Relaxed structures from a DFT study of vanadium (V, which isn't a vacancy) on Si's site next to interstitial H in SiC (P63mc); 4H polytype

They can include metastable forms, forms that only their symmetry keeps from distorting, and reference structures, such as a clean host or a free molecule. Many lattices were held, and may come from another functional. Learned potentials proposed many of the starting structures, and made any amorphous part.

A supercell with the defect (48 C, 1 H, 47 Si and 1 V atoms, net moment 2 μB), relaxed in r2SCAN:
97
Lattice="9.2337 5.3311 0 -9.2337 5.3311 0 0 5.3311 10.0772" pbc="T T T"
Si -6.154 5.304 0.001
Si -1.543 7.994 0
Si 4.612 7.995 0.001
H 2.072 2.975 1.045
C -1.54 2.669 1.875
C -6.154 5.329 1.898
C -3.078 5.331 1.884
C 0.002 5.335 1.896
C 3.079 5.337 1.898
C 6.157 5.33 1.882
C -4.613 7.995 1.89
C -1.536 7.997 1.894
C 1.54 7.996 1.891
C 4.618 7.995 1.896
C 0.005 10.658 1.883
C 1.582 2.689 1.999
Si -0.001 1.777 2.474
Si -4.611 4.439 2.521
Si -1.539 4.443 2.513
Si 4.622 4.442 2.518
Si -3.073 7.106 2.517
Si 0.004 7.115 2.528
Si 3.078 7.115 2.53
Si 6.159 7.104 2.514
Si -1.539 9.775 2.517
Si 1.543 9.768 2.526
Si 1.54 4.484 2.569
Si -6.117 7.087 2.566
C -1.541 4.442 4.404
C 1.542 4.457 4.44
C -6.141 7.103 4.437
C -3.077 7.104 4.407
C 0.006 7.112 4.432
C 3.077 7.112 4.434
C 6.163 7.104 4.404
C -4.61 9.77 4.409
C -1.536 9.776 4.408
C 1.543 9.767 4.431
C 4.621 9.772 4.413
C 0.013 12.45 4.38
Si -3.077 5.331 5.037
Si -0.01 5.33 5.039
Si 3.091 5.33 5.04
Si -7.689 8 5.039
Si -4.607 7.997 5.044
Si -1.546 7.998 5.027
Si 4.629 7.995 5.032
Si 7.701 7.998 5.023
Si -3.074 10.663 5.036
Si 0.002 10.677 5.02
Si 3.086 10.662 5.043
Si 1.539 7.996 5.082
C -0.021 5.315 6.908
C -4.617 7.996 6.925
C -1.563 7.991 6.901
C 4.634 7.99 6.909
C -6.137 10.647 6.91
C -3.078 10.662 6.925
C -0.005 10.688 6.896
C 3.081 10.676 6.915
C 6.154 10.661 6.925
C -1.539 13.326 6.911
C 1.538 13.327 6.926
C 1.533 7.993 7.036
Si 1.536 6.129 7.54
Si -0.081 8.933 7.534
Si -1.543 6.221 7.552
Si -6.152 8.876 7.561
Si -3.091 8.887 7.558
Si 3.142 8.921 7.55
Si 6.164 8.885 7.555
Si -4.617 11.551 7.556
Si -1.545 11.56 7.555
Si 1.537 11.551 7.554
Si 4.62 11.558 7.56
Si -0.009 14.205 7.556
C 1.534 6.009 9.38
C -1.537 6.223 9.447
C -0.185 8.99 9.376
C 3.223 8.971 9.397
V 1.497 7.974 9.511
C -6.149 8.861 9.457
C -3.112 8.889 9.451
C 6.176 8.888 9.451
C 1.536 11.546 9.45
C -4.626 11.553 9.451
C -1.557 11.571 9.452
C 4.628 11.569 9.454
C -0.017 14.186 9.45
Si -1.573 8.009 10.065
Si -3.084 10.663 10.068
Si -0.022 10.68 10.076
Si 3.093 10.681 10.075
Si 6.158 10.663 10.067
Si -4.595 13.334 10.072
Si 1.536 13.323 10.071
Si -0.008 15.958 10.068

A supercell with the defect (48 C, 1 H, 47 Si and 1 V atoms, net moment 2 μB), relaxed in HSE06:
97
Lattice="9.2337 5.3311 0 -9.2337 5.3311 0 0 5.3311 10.0772" pbc="T T T"
Si -1.544 7.994 -0.001
Si 4.611 7.994 0.001
H 2.102 2.99 1.062
C -1.539 2.669 1.873
C -6.153 5.328 1.898
C -3.078 5.331 1.884
C 0.002 5.335 1.896
C 3.079 5.337 1.898
C 6.158 5.33 1.882
C -4.613 7.995 1.89
C -1.536 7.997 1.894
C 1.54 7.996 1.891
C 4.619 7.995 1.896
C 0.005 10.658 1.881
C 1.586 2.691 1.998
Si 0 1.778 2.472
Si -4.611 4.438 2.52
Si -1.54 4.444 2.512
Si 4.622 4.442 2.518
Si -3.073 7.106 2.516
Si 0.004 7.114 2.528
Si 3.078 7.115 2.53
Si 6.16 7.104 2.513
Si -1.539 9.775 2.515
Si 1.543 9.767 2.526
Si 1.54 4.486 2.572
Si -6.115 7.086 2.57
C -1.541 4.442 4.403
C 1.542 4.457 4.442
C -6.14 7.103 4.439
C -3.077 7.104 4.406
C 0.006 7.112 4.431
C 3.077 7.113 4.434
C 6.164 7.104 4.404
C -4.61 9.77 4.409
C -1.535 9.776 4.407
C 1.543 9.767 4.431
C 4.621 9.771 4.413
C 0.014 12.451 4.377
Si -3.077 5.33 5.036
Si -0.011 5.33 5.038
Si 3.092 5.331 5.04
Si -7.689 8.001 5.039
Si -4.606 7.997 5.045
Si -1.546 7.998 5.026
Si 4.629 7.995 5.031
Si 7.701 7.997 5.022
Si -3.073 10.663 5.035
Si 0.002 10.678 5.018
Si 3.085 10.661 5.043
Si 1.538 7.996 5.082
C -0.022 5.315 6.908
C -4.617 7.996 6.926
C -1.564 7.991 6.9
C 4.633 7.99 6.909
C -6.137 10.647 6.91
C -3.078 10.662 6.924
C -0.005 10.688 6.895
C 3.08 10.675 6.916
C 6.153 10.661 6.925
C -1.54 13.326 6.91
C 1.537 13.327 6.926
C 1.532 7.992 7.034
Si 1.536 6.13 7.538
Si -0.081 8.933 7.532
Si -1.544 6.221 7.552
Si -6.153 8.877 7.561
Si -3.091 8.887 7.558
Si 3.138 8.919 7.551
Si 6.163 8.885 7.554
Si -4.617 11.551 7.556
Si -1.545 11.56 7.554
Si 1.536 11.551 7.554
Si 4.619 11.557 7.56
Si -0.009 14.206 7.556
C 1.534 6.01 9.378
C -1.537 6.223 9.446
C -0.186 8.991 9.373
C 3.216 8.967 9.399
C -0.018 14.185 9.45
V 1.491 7.972 9.541
C -6.15 8.86 9.457
C -3.114 8.889 9.45
C 6.175 8.888 9.451
C 1.535 11.547 9.45
C -4.626 11.553 9.451
C -1.559 11.572 9.451
C 4.628 11.569 9.454
Si -1.575 8.01 10.061
Si -6.154 10.633 10.076
Si -3.084 10.663 10.067
Si -0.024 10.681 10.073
Si 3.093 10.681 10.074
Si 6.158 10.663 10.066
Si -4.595 13.334 10.07
Si 1.535 13.323 10.071
Si -0.008 15.955 10.065

A supercell with the defect (48 C, 1 H, 47 Si and 1 V atoms, net moment 2 μB), relaxed in PBEsol:
97
Lattice="9.2337 5.3311 0 -9.2337 5.3311 0 0 5.3311 10.0772" pbc="T T T"
Si -6.152 5.306 0.005
Si -0.019 5.349 0.003
Si 3.09 5.353 0.002
Si -1.544 7.993 0.001
Si 4.611 7.995 0.003
H 2.134 3.019 1.009
C -1.541 2.669 1.877
C -6.154 5.327 1.9
C -3.079 5.331 1.885
C 0 5.336 1.898
C 3.078 5.338 1.9
C 6.157 5.329 1.883
C -4.613 7.994 1.891
C -1.536 7.997 1.896
C 1.539 7.996 1.892
C 4.618 7.994 1.898
C 0.005 10.657 1.885
C 1.585 2.691 1.953
Si 0.007 1.782 2.462
Si -4.61 4.438 2.523
Si -1.54 4.443 2.513
Si 4.621 4.442 2.519
Si -3.073 7.105 2.518
Si 0.004 7.115 2.531
Si 3.077 7.116 2.533
Si 6.159 7.104 2.515
Si -1.539 9.775 2.518
Si 1.542 9.766 2.528
Si 1.538 4.48 2.562
Si -6.121 7.088 2.558
C -1.542 4.441 4.403
C 1.541 4.453 4.436
C -6.144 7.104 4.433
C -3.077 7.104 4.408
C 0.007 7.111 4.434
C 3.075 7.113 4.436
C 6.163 7.103 4.405
C -4.61 9.77 4.409
C -1.536 9.776 4.409
C 1.542 9.765 4.433
C 4.621 9.771 4.415
C 0.015 12.451 4.372
Si -3.077 5.33 5.038
Si -0.011 5.328 5.037
Si 3.09 5.329 5.039
Si -7.69 7.999 5.038
Si -4.609 7.997 5.044
Si -1.546 7.998 5.028
Si 4.628 7.995 5.034
Si 7.702 7.997 5.021
Si -3.074 10.662 5.037
Si 0.002 10.679 5.017
Si 3.084 10.662 5.042
Si 1.538 7.996 5.088
C -0.022 5.315 6.908
C -4.618 7.995 6.926
C -1.563 7.989 6.903
C 4.632 7.989 6.912
C -6.138 10.647 6.911
C -3.078 10.661 6.926
C -0.004 10.688 6.896
C 3.079 10.675 6.917
C 6.153 10.66 6.926
C -1.54 13.325 6.91
C 1.537 13.327 6.926
C 1.531 7.992 7.041
Si 1.535 6.132 7.541
Si -0.079 8.932 7.536
Si -1.543 6.22 7.554
Si -6.154 8.877 7.562
Si -3.091 8.886 7.559
Si 3.136 8.918 7.554
Si 6.163 8.884 7.555
Si -4.618 11.55 7.557
Si -1.545 11.559 7.555
Si 1.536 11.552 7.556
Si 4.618 11.556 7.561
Si -0.009 14.206 7.556
C 1.533 6.019 9.386
C -1.539 6.221 9.448
C -0.175 8.983 9.383
C 3.21 8.964 9.408
C -0.018 14.188 9.45
V 1.495 7.972 9.507
C -6.151 8.863 9.457
C -3.11 8.887 9.451
C 6.173 8.886 9.451
C 1.535 11.549 9.452
C -4.625 11.551 9.452
C -1.556 11.568 9.452
C 4.626 11.567 9.454
Si -1.572 8.005 10.068
Si -3.082 10.661 10.069
Si 6.156 10.661 10.067
Si -4.595 13.329 10.076
Si 1.535 13.326 10.072
Si -0.012 15.96 10.072

A supercell with the defect (48 C, 1 H, 47 Si and 1 V atoms, net moment 2 μB), relaxed in RPBE:
97
Lattice="9.2337 5.3311 0 -9.2337 5.3311 0 0 5.3311 10.0772" pbc="T T T"
Si -6.152 5.304 0.004
Si -0.021 5.351 0.001
Si 3.091 5.353 0.001
Si -1.544 7.994 0.001
Si 4.611 7.994 0.003
H 2.114 3.007 1.03
C -1.54 2.669 1.876
C -6.154 5.327 1.9
C -3.078 5.331 1.884
C 0.001 5.336 1.898
C 3.078 5.338 1.9
C 6.157 5.329 1.882
C -4.613 7.994 1.891
C -1.536 7.997 1.895
C 1.54 7.996 1.891
C 4.618 7.994 1.897
C 0.005 10.657 1.884
C 1.585 2.691 1.972
Si 0.004 1.781 2.465
Si -4.61 4.438 2.522
Si -1.54 4.443 2.513
Si 4.622 4.442 2.519
Si -3.073 7.105 2.518
Si 0.004 7.115 2.53
Si 3.077 7.116 2.532
Si 6.16 7.104 2.515
Si -1.539 9.775 2.518
Si 1.542 9.767 2.527
Si 1.539 4.483 2.567
Si -6.118 7.087 2.563
C -1.542 4.442 4.403
C 1.541 4.455 4.439
C -6.143 7.104 4.435
C -3.077 7.104 4.407
C 0.007 7.112 4.432
C 3.075 7.113 4.435
C 6.163 7.103 4.405
C -4.61 9.77 4.409
C -1.536 9.776 4.408
C 1.543 9.765 4.431
C 4.621 9.772 4.414
C 0.015 12.451 4.373
Si -3.077 5.33 5.038
Si -0.011 5.329 5.037
Si 3.091 5.33 5.039
Si -7.69 8 5.038
Si -4.608 7.997 5.044
Si -1.546 7.998 5.027
Si 4.629 7.995 5.032
Si 7.702 7.997 5.021
Si -3.074 10.662 5.037
Si 0.002 10.679 5.016
Si 3.085 10.661 5.042
Si 1.538 7.996 5.085
C -0.023 5.315 6.908
C -4.618 7.995 6.926
C -1.564 7.989 6.902
C 4.633 7.989 6.91
C -6.137 10.647 6.911
C -3.078 10.661 6.926
C -0.004 10.689 6.895
C 3.079 10.675 6.916
C 6.153 10.66 6.926
C -1.54 13.325 6.91
C 1.537 13.327 6.926
C 1.531 7.992 7.036
Si 1.535 6.131 7.54
Si -0.079 8.932 7.534
Si -1.543 6.22 7.553
Si -6.154 8.877 7.562
Si -3.09 8.887 7.559
Si 3.137 8.919 7.552
Si 6.163 8.884 7.555
Si -4.617 11.55 7.557
Si -1.545 11.559 7.555
Si 1.536 11.551 7.555
Si 4.619 11.556 7.561
Si -0.009 14.206 7.556
C 1.533 6.01 9.383
C -1.538 6.222 9.447
C -0.183 8.989 9.38
C 3.217 8.968 9.404
C -0.019 14.186 9.45
V 1.494 7.971 9.517
C -6.15 8.861 9.457
C -3.112 8.888 9.451
C 6.175 8.887 9.451
C 1.535 11.547 9.451
C -4.626 11.552 9.452
C -1.557 11.57 9.451
C 4.627 11.568 9.454
Si -1.574 8.006 10.067
Si -3.083 10.662 10.068
Si 6.157 10.662 10.067
Si -4.594 13.331 10.074
Si 1.535 13.325 10.072
Si -0.012 15.957 10.071
